Relaxed structures from a DFT study of Te on As's site at the coherent twin boundary on (111) in GaAs (F-43m); a rotation twin

They can include metastable forms, forms that only their symmetry keeps from distorting, and reference structures, such as a clean host or a free molecule. Many lattices were held, and may come from another functional. Learned potentials proposed many of the starting structures, and made any amorphous part.

A periodic cell with the fault and a point defect at one site (119 As, 120 Ga and 1 Te atoms, charge +1), relaxed in r2SCAN:
240
Lattice="12.0318 -6.9465 0 0 13.8931 0 0 0 32.7749" pbc="T T T"
Te 12.03 -6.944 2.44
As 6.018 -3.473 2.441
As 9.998 -3.44 2.435
As 4.05 0.012 2.435
As 8.02 0.003 2.436
As 10.014 3.437 2.434
As 2.032 3.506 2.435
As 6.012 3.474 2.441
As 4.01 6.949 2.436
As -0.001 6.953 2.441
As 7.98 6.958 2.434
As 2.016 10.383 2.434
Ga 8.014 -4.625 3.283
Ga 2.189 -1.262 3.341
Ga 6.04 -1.164 3.273
Ga 10.021 -1.129 3.273
Ga 4.016 2.322 3.284
Ga 8.001 2.301 3.273
Ga -0.001 2.531 3.341
Ga 9.842 5.685 3.342
Ga 2.01 5.818 3.273
Ga 5.991 5.783 3.273
Ga 4.03 9.248 3.273
Ga 0 9.257 3.284
As 8.013 -4.625 5.728
As 6.018 -1.157 5.723
As 10.026 -1.155 5.723
As 4.019 2.321 5.728
As 8.02 2.315 5.723
As 2.006 5.792 5.723
As 6.014 5.789 5.723
As 0 9.254 5.728
As 4.012 9.261 5.723
As 2.017 -1.164 5.761
As 0 2.331 5.761
As 10.014 5.783 5.761
Ga 10.011 -5.778 6.556
Ga 4.031 -2.326 6.574
Ga 8.023 -2.309 6.557
Ga 2.022 1.168 6.556
Ga 6.021 1.155 6.557
Ga 10.021 1.157 6.557
Ga 4.01 4.638 6.557
Ga 8.002 4.621 6.574
Ga 0 4.655 6.574
Ga 2.011 8.104 6.557
Ga 6.012 8.102 6.557
Ga 0 11.56 6.556
As 10.027 -5.79 9.017
As 4.017 -2.321 9.03
As 8.024 -2.317 9.019
As 2.006 1.156 9.017
As 6.016 1.154 9.018
As 10.026 1.158 9.019
As 0 4.637 9.03
As 4.009 4.63 9.019
As 8.016 4.626 9.03
As 2.007 8.104 9.019
As 6.017 8.101 9.019
As 0.001 11.576 9.017
Ga 6.021 -1.159 9.845
Ga 10.024 -1.156 9.845
Ga 0 2.316 9.839
Ga 4.012 2.314 9.84
Ga 8.019 2.31 9.845
Ga 2.008 5.791 9.845
Ga 6.012 5.787 9.845
Ga 10.025 5.786 9.839
Ga 0 9.259 9.841
Ga 4.013 9.256 9.845
Ga 8.02 9.261 9.841
Ga 2.007 12.732 9.839
As 6.019 -1.161 12.292
As 10.027 -1.16 12.292
As 0.002 2.312 12.287
As 4.012 2.312 12.289
As 8.022 2.311 12.292
As 2.008 5.787 12.292
As 6.016 5.786 12.292
As 10.028 5.786 12.287
As 0.002 9.259 12.289
As 4.013 9.257 12.292
As 8.023 9.259 12.289
As 2.007 12.732 12.288
Ga 10.028 -3.476 13.105
Ga 4.012 -0.003 13.105
Ga 8.022 -0.003 13.111
Ga 2.007 3.47 13.105
Ga 6.017 3.47 13.107
Ga 10.028 3.47 13.105
Ga 0.001 6.944 13.108
Ga 4.012 6.943 13.111
Ga 8.022 6.943 13.105
Ga 2.007 10.416 13.105
Ga 6.018 10.416 13.107
Ga 0.001 13.89 13.106
As 10.029 -3.477 15.557
As 4.012 -0.004 15.557
As 8.023 -0.003 15.561
As 2.007 3.469 15.557
As 6.017 3.47 15.559
As 10.029 3.47 15.557
As 0.002 6.943 15.559
As 4.013 6.943 15.561
As 8.024 6.943 15.557
As 2.007 10.417 15.557
As 6.018 10.416 15.558
As 0.002 13.889 15.557
Ga 8.023 -2.32 16.374
Ga 2.007 1.154 16.373
Ga 6.017 1.154 16.374
Ga 10.029 1.155 16.374
Ga 0.002 4.628 16.374
Ga 4.012 4.627 16.374
Ga 8.023 4.627 16.373
Ga 2.007 8.101 16.374
Ga 6.018 8.101 16.374
Ga 10.028 8.101 16.373
Ga 0.002 11.574 16.374
Ga 4.012 11.574 16.373
As 10.028 -5.791 18.827
As 4.012 -2.318 18.827
As 8.023 -2.318 18.827
As 2.007 1.156 18.827
As 6.017 1.156 18.827
As 10.029 1.156 18.827
As 0.002 4.629 18.827
As 4.012 4.628 18.827
As 8.023 4.629 18.827
As 2.007 8.103 18.827
As 6.018 8.102 18.827
As 0.002 11.575 18.827
Ga 8.023 -4.633 19.642
Ga 6.018 -1.16 19.64
Ga 10.028 -1.16 19.64
Ga 0.002 2.313 19.641
Ga 4.012 2.313 19.642
Ga 8.022 2.313 19.64
Ga 2.007 5.787 19.64
Ga 6.017 5.787 19.64
Ga 10.028 5.787 19.641
Ga 0.001 9.26 19.642
Ga 4.012 9.26 19.64
Ga 2.007 12.733 19.641
As 8.022 -4.631 22.096
As 2.006 -1.158 22.095
As 6.017 -1.157 22.094
As 10.027 -1.158 22.094
As 0.001 2.316 22.095
As 4.012 2.316 22.096
As 8.022 2.315 22.094
As 2.007 5.789 22.094
As 6.017 5.789 22.094
As 10.027 5.789 22.095
As 0.001 9.262 22.096
As 4.011 9.262 22.094
Ga 6.015 -3.473 22.911
Ga 10.027 -3.473 22.913
Ga 0.001 0 22.913
Ga 4.012 0 22.913
Ga 8.022 0 22.914
Ga 2.006 3.474 22.914
Ga 6.018 3.474 22.911
Ga 10.027 3.473 22.913
Ga 0 6.945 22.911
Ga 4.011 6.947 22.914
Ga 8.021 6.946 22.913
Ga 2.006 10.419 22.913
As 6.013 -3.469 25.382
As 10.026 -3.47 25.384
As 0 0.002 25.385
As 4.012 0.002 25.384
As 8.021 0.002 25.385
As 2.006 3.476 25.384
As 6.019 3.477 25.382
As 10.026 3.474 25.384
As 0 6.945 25.382
As 4.011 6.949 25.385
As 8.02 6.949 25.384
As 2.006 10.421 25.384
Ga 8.018 -4.626 26.192
Ga 2.006 -1.156 26.196
Ga 6.017 -1.155 26.2
Ga 10.026 -1.155 26.2
Ga 0 2.319 26.196
Ga 4.015 2.32 26.192
Ga 8.021 2.317 26.2
Ga 2.006 5.791 26.2
Ga 6.016 5.791 26.2
Ga 10.026 5.791 26.196
Ga 0 9.26 26.192
Ga 4.011 9.264 26.2
As 8.011 -4.622 28.647
As 4.019 2.324 28.647
As -0.001 9.254 28.648
As 2.006 -1.155 28.655
As 6.016 -1.154 28.658
As 10.024 -1.154 28.658
As -0.001 2.321 28.655
As 8.021 2.317 28.658
As 2.006 5.792 28.658
As 6.014 5.793 28.658
As 10.024 5.791 28.655
As 4.009 9.264 28.658
Ga 10.014 -5.779 29.444
Ga 2.016 1.168 29.444
Ga -0.001 11.568 29.444
Ga 4.013 -2.313 29.467
Ga 8.02 -2.311 29.472
Ga 6.016 1.161 29.472
Ga 10.025 1.16 29.472
Ga -0.001 4.638 29.467
Ga 4.01 4.635 29.472
Ga 8.018 4.633 29.467
Ga 2.005 8.107 29.472
Ga 6.014 8.108 29.472
As 9.995 -5.768 31.908
As 4.018 -2.317 31.929
As 8.02 -2.311 31.934
As 2.034 1.179 31.908
As 6.015 1.161 31.934
As 10.025 1.161 31.934
As -0.001 4.645 31.93
As 4.01 4.635 31.934
As 8.011 4.629 31.929
As 12.03 4.599 31.908
As 2.004 8.107 31.934
As 6.014 8.108 31.934
Ga -0.001 0.003 32.527
Ga 10.032 -3.454 32.746
Ga 4.02 -0.01 32.747
Ga 1.998 3.492 32.747
Ga 10.009 3.475 32.746
Ga 8.01 6.936 32.747
Ga 2.021 10.421 32.746
Ga 6.022 -3.474 32.758
Ga 8.02 0.004 32.753
Ga 6.008 3.473 32.758
Ga -0.001 6.958 32.758
Ga 4.01 6.95 32.753

A periodic cell with the fault and a point defect at one site (119 As, 120 Ga and 1 Te atoms, charge +1), relaxed in r2SCAN:
240
Lattice="12.0318 -6.9465 0 0 13.8931 0 0 0 32.7749" pbc="T T T"
As 6.015 -3.474 2.436
As 10.026 -3.475 2.436
As 0 -0.001 2.435
As 4.01 -0.001 2.436
As 8.021 -0.001 2.433
As 2.005 3.472 2.436
As 6.016 3.472 2.436
As 10.026 3.472 2.436
As 0 6.945 2.436
As 4.01 6.945 2.433
As 8.021 6.946 2.436
As 2.005 10.418 2.436
Ga 8.021 -4.631 3.248
Ga 2.005 -1.159 3.248
Ga 6.017 -1.158 3.247
Ga 10.026 -1.158 3.247
Ga 0 2.314 3.248
Ga 4.012 2.315 3.248
Ga 8.021 2.314 3.246
Ga 2.006 5.788 3.247
Ga 6.015 5.789 3.247
Ga 10.027 5.788 3.248
Ga 0 9.26 3.248
Ga 4.011 9.26 3.247
As 8.019 -4.63 5.705
As 2.005 -1.158 5.704
As 6.017 -1.156 5.703
As 10.024 -1.156 5.703
As -0.001 2.317 5.704
As 4.011 2.317 5.705
As 8.021 2.314 5.702
As 2.006 5.79 5.702
As 6.014 5.791 5.703
As 10.025 5.789 5.704
As -0.001 9.261 5.704
As 4.01 9.261 5.703
Ga 10.025 -5.787 6.519
Ga 4.014 -2.317 6.515
Ga 8.021 -2.314 6.523
Ga 2.006 1.159 6.52
Ga 6.016 1.159 6.523
Ga 10.026 1.159 6.523
Ga 0 4.636 6.515
Ga 4.01 4.632 6.523
Ga 8.018 4.63 6.515
Ga 2.005 8.105 6.523
Ga 6.015 8.105 6.523
Ga 0 11.577 6.519
As 10.023 -5.786 8.994
As 4.019 -2.319 8.986
As 8.02 -2.312 8.997
As 2.006 1.161 8.994
As 6.016 1.159 8.997
As 10.024 1.159 8.996
As -0.001 4.644 8.986
As 4.009 4.635 8.997
As 8.01 4.627 8.986
As 2.006 8.106 8.997
As 6.014 8.105 8.997
As -0.001 11.577 8.994
Ga 8.017 -4.628 9.807
Ga 12.03 -4.616 9.785
Ga 2.015 -1.163 9.786
Ga 6.015 -1.156 9.813
Ga 10.024 -1.155 9.813
Ga 4.012 2.319 9.807
Ga 8.019 2.316 9.813
Ga 12.03 2.314 9.807
Ga 2.005 5.791 9.813
Ga 6.013 5.791 9.813
Ga 10.013 5.784 9.785
Ga 4.009 9.263 9.813
As 2.035 -1.173 12.247
As 0 2.354 12.247
As 9.996 5.774 12.247
As 8.011 -4.623 12.268
As 6.016 -1.155 12.273
As 10.025 -1.154 12.273
As 4.019 2.324 12.268
As 8.021 2.318 12.273
As 2.005 5.792 12.273
As 6.015 5.792 12.273
As 0 9.254 12.268
As 4.01 9.264 12.273
Ga -0.001 0.003 12.865
Ga 6.008 -3.467 13.096
Ga 10.009 -3.469 13.085
Ga 4.02 0.016 13.085
Ga 8.02 0.003 13.092
Ga 2.022 3.478 13.085
Ga 6.022 3.48 13.096
Ga 10.033 3.46 13.085
Ga -0.001 6.941 13.096
Ga 4.01 6.949 13.091
Ga 8.01 6.963 13.085
Ga 1.998 10.407 13.085
As 10.014 -3.432 15.548
As 4.05 -0.006 15.548
As 8.021 0.003 15.549
As 9.999 3.446 15.547
As 2.017 3.515 15.548
As 4.011 6.949 15.549
As 7.981 6.94 15.547
As 2.033 10.392 15.547
As 6.012 -3.469 15.554
Te 0 0.003 15.553
As 6.02 3.478 15.554
As 0 6.945 15.554
Ga 4.017 -2.317 16.397
Ga 8 -2.296 16.387
Ga 10.021 1.134 16.386
Ga 6.04 1.169 16.386
Ga 0 4.641 16.397
Ga 8.015 4.63 16.397
Ga 4.031 4.65 16.386
Ga 2.01 8.081 16.386
Ga 5.991 8.115 16.386
Ga 9.842 -5.68 16.455
Ga 2.189 1.266 16.456
Ga 0 11.368 16.455
As 4.019 -2.319 18.843
As 8.02 -2.312 18.838
As 6.019 1.16 18.838
As 10.026 1.157 18.838
As 0 4.641 18.843
As 4.013 4.634 18.838
As 8.014 4.628 18.843
As 2.007 8.103 18.838
As 6.014 8.106 18.838
As 10.014 -5.78 18.877
As 2.018 1.166 18.877
As 0.001 11.564 18.877
Ga 8.001 -4.618 19.683
Ga 2.022 -1.166 19.666
Ga 6.02 -1.153 19.666
Ga 10.021 -1.155 19.666
Ga 0 2.335 19.666
Ga 4.031 2.328 19.683
Ga 8.023 2.311 19.666
Ga 2.011 5.791 19.666
Ga 6.012 5.794 19.666
Ga 10.01 5.78 19.666
Ga 0 9.239 19.683
Ga 4.009 9.258 19.666
As 8.017 -4.628 22.124
As 2.007 -1.158 22.113
As 6.017 -1.157 22.113
As 10.027 -1.158 22.113
As 0.001 2.316 22.112
As 4.017 2.318 22.124
As 8.023 2.315 22.113
As 2.007 5.788 22.113
As 6.017 5.789 22.113
As 10.027 5.788 22.112
As 0.001 9.255 22.124
As 4.011 9.261 22.113
Ga 6.011 -3.471 22.944
Ga 10.026 -3.472 22.939
Ga 0.001 -0.001 22.936
Ga 4.013 -0.001 22.939
Ga 8.022 0 22.94
Ga 2.007 3.475 22.939
Ga 6.022 3.476 22.944
Ga 10.026 3.471 22.939
Ga 0.001 6.94 22.944
Ga 4.011 6.946 22.94
Ga 8.02 6.946 22.939
Ga 2.007 10.417 22.939
As 6.015 -3.474 25.406
As 10.028 -3.475 25.402
As 0.001 -0.002 25.399
As 4.012 -0.002 25.402
As 8.023 -0.002 25.403
As 2.007 3.471 25.402
As 6.019 3.473 25.405
As 10.028 3.472 25.402
As 0.001 6.942 25.405
As 4.012 6.945 25.403
As 8.023 6.945 25.402
As 2.007 10.418 25.402
Ga 8.022 -4.632 26.221
Ga 2.007 -1.159 26.222
Ga 6.017 -1.158 26.224
Ga 10.028 -1.16 26.224
Ga 0.002 2.313 26.222
Ga 4.013 2.314 26.221
Ga 8.024 2.314 26.224
Ga 2.008 5.786 26.224
Ga 6.018 5.788 26.224
Ga 10.029 5.787 26.222
Ga 0.002 9.26 26.221
Ga 4.011 9.26 26.224
As 6.017 -1.16 28.673
As 10.027 -1.161 28.673
As 0.001 2.312 28.671
As 4.012 2.313 28.671
As 8.023 2.313 28.673
As 2.007 5.785 28.673
As 6.017 5.787 28.673
As 10.028 5.786 28.671
As 0.001 9.259 28.671
As 4.011 9.259 28.673
As 8.022 9.259 28.671
As 2.006 12.733 28.672
Ga 8.022 -2.319 29.488
Ga 2.007 1.155 29.487
Ga 6.017 1.156 29.488
Ga 10.028 1.155 29.488
Ga 0.001 4.628 29.487
Ga 4.012 4.628 29.488
Ga 8.023 4.629 29.488
Ga 2.006 8.101 29.488
Ga 6.017 8.102 29.488
Ga 10.028 8.102 29.487
Ga 0.001 11.575 29.487
Ga 4.012 11.575 29.488
As 8.021 -2.318 31.941
As 2.006 1.155 31.941
As 6.016 1.156 31.941
As 10.027 1.155 31.941
As 0 4.628 31.941
As 4.011 4.628 31.941
As 8.022 4.629 31.941
As 2.005 8.102 31.941
As 6.016 8.102 31.941
As 10.027 8.102 31.941
As 0 11.575 31.941
As 4.01 11.575 31.941
Ga 10.027 -3.476 32.756
Ga 4.011 -0.002 32.756
Ga 8.022 -0.002 32.754
Ga 2.006 3.471 32.755
Ga 6.017 3.471 32.756
Ga 10.027 3.471 32.755
Ga 0 6.944 32.755
Ga 4.011 6.944 32.754
Ga 8.022 6.944 32.755
Ga 2.006 10.417 32.755
Ga 6.016 10.418 32.756
Ga 0.001 13.891 32.755
